Relaxed structures: P4mm BaTiO3(110) on Pmc21 ScAlN2(110) [wurtzite (10-10)]

3 cells of BaTiO3(110) on 2 of ScAlN2(110), with [1-11] along [1-10]; the film is strained by +0.5% and −2.2% in the plane and +1.2% along its normal. The learned potential PET-MAD placed the film on the substrate, for up to three pairs of terminations. DFT then relaxed up to 6 Å on each side of the interface, with the rest of the substrate held and the rest of the film rigid, and the same atoms of each slab alone.

The interface (28 Al, 21 Ba, 56 N, 63 O, 28 Sc and 21 Ti atoms), relaxed in r2SCAN+rVV10:
217
Lattice="0 6.7844 0 -9.8678 0 0 0 0 53.76" pbc="T T F"
Sc -7.352 4.677 7.153
Sc -2.418 4.677 7.153
N -5.464 1.122 7.27
N -0.53 1.122 7.27
N -5.371 4.73 7.312
N -0.437 4.73 7.312
Al -7.2 1.223 7.634
Al -2.266 1.223 7.634
Sc -4.944 2.88 8.143
Sc -0.011 2.88 8.143
Al -9.832 6.357 8.119
N -7.933 6.409 8.086
Al -4.899 6.357 8.119
N -2.999 6.409 8.086
N -7.704 2.896 8.247
N -2.77 2.896 8.247
Sc -7.413 6.293 10.113
Sc -2.479 6.293 10.113
N -5.261 6.376 10.081
N -0.327 6.376 10.081
N -5.431 2.754 10.171
N -0.498 2.754 10.171
Al -7.301 2.873 10.165
Al -2.368 2.873 10.165
Al -9.79 1.21 11.045
Al -4.856 1.21 11.045
N -7.898 1.298 10.975
N -2.964 1.298 10.975
N -7.71 4.477 11.132
Sc -4.944 4.517 11.088
N -2.776 4.477 11.132
Sc -0.01 4.517 11.088
N -5.242 1.225 12.949
N -0.308 1.225 12.949
Sc -7.404 1.184 12.973
Sc -2.47 1.184 12.973
Al -7.309 4.495 13.018
Al -2.375 4.495 13.018
N -5.431 4.391 13.076
N -0.497 4.391 13.076
Al -9.776 2.847 13.943
Al -4.842 2.847 13.943
N -7.898 2.951 13.885
N -2.964 2.951 13.885
N -7.709 6.117 14.012
N -2.775 6.117 14.012
Sc -4.937 6.158 13.989
Sc -0.003 6.158 13.989
N -5.242 2.852 15.846
N -0.308 2.852 15.846
Sc -7.404 2.81 15.869
Sc -2.47 2.81 15.869
Al -7.309 6.121 15.914
Al -2.375 6.121 15.914
N -5.431 6.018 15.973
N -0.497 6.018 15.973
Al -9.776 4.473 16.84
Al -4.842 4.473 16.84
N -7.898 4.577 16.782
N -2.964 4.577 16.782
N -7.709 0.959 16.909
Sc -4.937 1 16.885
N -2.775 0.959 16.909
Sc -0.003 1 16.885
N -5.242 4.478 18.742
N -0.308 4.478 18.742
Al -7.309 0.963 18.811
Al -2.375 0.963 18.811
Sc -7.404 4.436 18.765
Sc -2.47 4.436 18.765
N -5.431 0.86 18.869
N -0.497 0.86 18.869
Al -9.776 6.1 19.736
Al -4.842 6.1 19.736
N -7.898 6.203 19.678
N -2.964 6.203 19.678
N -7.709 2.585 19.805
Sc -4.937 2.627 19.782
N -2.775 2.585 19.805
Sc -0.003 2.627 19.782
N -5.243 6.081 21.633
N -0.317 6.08 21.636
Al -7.304 2.608 21.654
Al -2.401 2.605 21.74
Sc -7.43 6.043 21.692
Sc -2.482 6.064 21.677
N -5.404 2.525 21.769
N -0.527 2.535 21.76
N -7.939 1.076 22.461
Al -4.799 0.932 22.551
Al -9.815 0.954 22.565
N -2.928 1.037 22.612
N -7.746 4.15 22.674
Sc -4.923 4.274 22.741
Sc -0.073 4.266 22.725
N -2.79 4.242 22.773
N -5.232 0.953 24.383
N -0.329 0.96 24.442
Sc -7.365 1.139 24.393
Al -7.309 4.184 24.554
Sc -2.531 0.896 24.689
N -5.443 4.096 24.801
Al -2.484 4.305 24.787
N -0.567 4.27 24.796
N -7.516 5.987 25.042
Al -4.767 2.463 25.362
Al -9.847 2.587 25.385
Sc -9.492 6.019 25.393
N -2.971 2.701 25.577
N -8.005 2.775 25.57
Sc -5.286 6.043 25.602
N -3.111 5.887 25.804
O -5.266 1.745 27.031
O -0.536 1.982 27.033
O -8.995 6.237 27.365
O -5.978 6.093 27.942
Ba -7.872 1.714 28.01
Ba -1.562 6.084 28.092
Ba -4.495 3.93 28.205
Ti -4.708 0.673 28.409
O -2.93 1.562 28.506
Ti -1.309 2.565 28.512
Ti -8.156 5.132 28.494
O -9.518 3.943 28.556
O -6.945 3.889 29.665
O -2.164 3.933 29.668
O -5.467 1.583 29.774
O -0.456 1.569 29.793
O -3.781 6.123 29.752
O -8.556 6.142 29.943
Ti -6.403 2.818 31.133
Ti -3.084 5.026 31.123
Ti -9.635 0.471 31.24
Ba -3.016 1.62 31.234
O -7.857 1.688 31.196
Ba -9.603 3.88 31.228
O -4.551 3.883 31.168
Ba -6.243 6.169 31.212
O -1.245 6.159 31.181
O -7.047 3.914 32.549
O -5.395 1.616 32.635
O -0.455 1.604 32.598
O -2.091 3.86 32.611
O -3.738 6.128 32.569
O -8.697 6.161 32.654
Ti -4.737 0.526 34.025
Ba -7.94 1.635 34.026
O -2.89 1.632 34.027
Ti -1.448 2.787 34.025
O -9.469 3.894 34.027
Ba -4.651 3.896 34.026
Ti -8.027 5.048 34.025
O -6.18 6.155 34.027
Ba -1.361 6.158 34.026
O -5.38 1.609 35.429
O -2.09 3.87 35.429
O -8.669 6.132 35.429
O -0.447 1.609 35.471
O -7.025 3.87 35.471
O -3.736 6.132 35.471
Ti -9.671 0.526 36.87
O -7.824 1.632 36.872
Ba -3.006 1.635 36.871
Ti -6.382 2.787 36.87
Ba -9.584 3.896 36.871
O -4.535 3.894 36.872
Ti -3.093 5.048 36.87
Ba -6.295 6.158 36.871
O -1.246 6.155 36.872
O -5.38 1.609 38.316
O -0.446 1.609 38.274
O -7.024 3.87 38.274
O -2.091 3.87 38.316
O -8.67 6.132 38.316
O -3.735 6.132 38.274
Ti -4.737 0.526 39.715
Ba -7.94 1.635 39.716
O -2.89 1.632 39.717
Ti -1.448 2.787 39.715
O -9.469 3.894 39.717
Ba -4.651 3.896 39.716
Ti -8.027 5.048 39.715
O -6.18 6.155 39.717
Ba -1.361 6.158 39.716
O -5.38 1.609 41.119
O -2.09 3.87 41.119
O -8.669 6.132 41.119
O -0.447 1.609 41.161
O -7.025 3.87 41.161
O -3.736 6.132 41.161
Ba -2.993 1.625 42.526
Ba -9.571 3.887 42.526
Ba -6.282 6.148 42.526
Ti -9.667 0.537 42.579
O -7.838 1.636 42.575
Ti -6.378 2.799 42.579
O -4.548 3.898 42.575
Ti -3.089 5.06 42.579
O -1.259 6.159 42.575
O -5.376 1.59 43.896
O -2.087 3.852 43.896
O -8.665 6.113 43.896
O -0.386 1.541 44.043
O -6.965 3.802 44.043
O -3.675 6.064 44.043
Ti -4.768 0.647 45.309
Ti -1.479 2.908 45.309
Ti -8.057 5.17 45.309
O -2.853 1.534 45.399
O -9.431 3.795 45.399
O -6.142 6.057 45.399
Ba -7.884 1.634 45.54
Ba -4.595 3.895 45.54
Ba -1.306 6.157 45.54
O -5.408 1.661 46.573
O -2.119 3.922 46.573
O -8.697 6.184 46.573

The strained slab of P4mm BaTiO3(110) alone (21 Ba, 63 O and 21 Ti atoms), relaxed in r2SCAN+rVV10:
105
Lattice="0 6.7844 0 -9.8678 0 0 0 0 33.6" pbc="T T F"
O -5.434 1.7 7.107
O -2.146 3.962 7.107
O -8.724 6.224 7.107
Ba -7.897 1.668 8.145
Ba -4.608 3.929 8.145
Ba -1.319 6.191 8.145
O -2.88 1.57 8.285
O -9.459 3.832 8.285
O -6.169 6.093 8.285
Ti -4.776 0.688 8.361
Ti -1.487 2.949 8.361
Ti -8.065 5.211 8.361
O -0.405 1.571 9.623
O -6.984 3.832 9.623
O -3.695 6.093 9.623
O -5.391 1.621 9.78
O -2.101 3.882 9.78
O -8.68 6.144 9.78
Ti -9.682 0.574 11.095
O -7.856 1.667 11.095
Ba -3.005 1.661 11.134
Ti -6.393 2.836 11.096
Ba -9.583 3.923 11.134
O -4.566 3.929 11.095
Ti -3.103 5.097 11.096
Ba -6.294 6.184 11.134
O -1.277 6.19 11.095
O -0.478 1.657 12.488
O -7.057 3.919 12.489
O -3.768 6.18 12.489
O -5.405 1.652 12.568
O -2.116 3.913 12.568
O -8.695 6.175 12.568
Ti -4.755 0.565 13.953
Ba -7.958 1.674 13.954
O -2.909 1.672 13.955
Ti -1.466 2.827 13.953
O -9.487 3.933 13.955
Ba -4.669 3.936 13.954
Ti -8.045 5.088 13.953
O -6.198 6.195 13.955
Ba -1.379 6.197 13.954
O -5.398 1.648 15.357
O -0.465 1.649 15.399
O -7.043 3.91 15.399
O -2.108 3.91 15.357
O -8.687 6.171 15.357
O -3.754 6.172 15.399
Ti -9.689 0.565 16.798
O -7.842 1.672 16.8
Ba -3.024 1.674 16.799
Ti -6.4 2.827 16.798
Ba -9.602 3.936 16.799
O -4.553 3.933 16.8
Ti -3.111 5.088 16.798
Ba -6.313 6.197 16.799
O -1.264 6.195 16.8
O -5.399 1.649 18.244
O -0.464 1.648 18.202
O -7.042 3.91 18.202
O -2.109 3.91 18.244
O -8.688 6.172 18.244
O -3.753 6.171 18.202
Ti -4.755 0.565 19.643
Ba -7.958 1.674 19.643
O -2.909 1.672 19.645
Ti -1.466 2.827 19.643
O -9.487 3.933 19.645
Ba -4.669 3.936 19.643
Ti -8.045 5.088 19.643
O -6.198 6.195 19.645
Ba -1.379 6.197 19.643
O -5.398 1.648 21.047
O -2.108 3.91 21.047
O -8.687 6.171 21.047
O -0.465 1.649 21.089
O -7.043 3.91 21.089
O -3.754 6.172 21.089
Ti -9.685 0.577 22.507
O -7.856 1.676 22.503
Ba -3.011 1.665 22.454
Ti -6.396 2.838 22.507
Ba -9.589 3.926 22.454
O -4.566 3.937 22.503
Ti -3.107 5.099 22.507
Ba -6.3 6.188 22.454
O -1.277 6.199 22.503
O -5.394 1.63 23.824
O -2.105 3.891 23.824
O -8.684 6.153 23.824
O -0.404 1.58 23.971
O -6.983 3.842 23.971
O -3.693 6.103 23.971
Ti -4.786 0.686 25.236
Ti -1.497 2.948 25.236
Ti -8.075 5.209 25.236
O -2.871 1.573 25.327
O -9.449 3.835 25.327
O -6.16 6.096 25.327
Ba -7.902 1.673 25.468
Ba -4.613 3.935 25.468
Ba -1.324 6.196 25.468
O -5.426 1.7 26.501
O -2.137 3.962 26.501
O -8.716 6.223 26.501
